Relaxed surfaces of BaSnO3 (R-3)

Miller indices refer to the conventional cell with roughly a = 5.7 Å, c = 17.7 Å. A slab's termination, or an adsorbate's site, needn't be the most stable one. Unless it was free, the lattice is the bulk crystal's, which may come from another functional.

A (0001) slab (6 Ba, 18 O and 6 Sn atoms), relaxed in r2SCAN:
30
Lattice="5.6902 0 0 -2.8451 4.9279 0 0 0 31.7867" pbc="T T F"
Ba 0 0 7.967
O 3.455 0.017 8.968
O 1.132 1.927 8.968
O 3.948 2.984 8.968
Sn 0 3.285 10.077
Sn 2.845 1.643 10.18
O -1.146 2.049 11.328
O 1.644 2.91 11.328
O -0.497 4.896 11.328
Ba 0 0 12.338
Ba 0 3.285 13.679
O 4.057 0.362 14.694
O 1.13 1.233 14.694
O 3.348 3.333 14.694
Sn 2.845 1.643 15.797
Sn 0 0 15.99
O 1.715 0.409 17.093
O 4.478 1.281 17.093
O 2.342 3.238 17.093
Ba 0 3.285 18.108
Ba 2.845 1.643 19.449
O 0.497 1.674 20.459
O -1.644 3.66 20.459
O 1.146 4.521 20.459
Sn 0 0 21.607
Sn 0 3.285 21.709
O -0.61 1.625 22.819
O 1.743 3.587 22.819
O -1.132 4.644 22.819
Ba 2.845 1.643 23.82
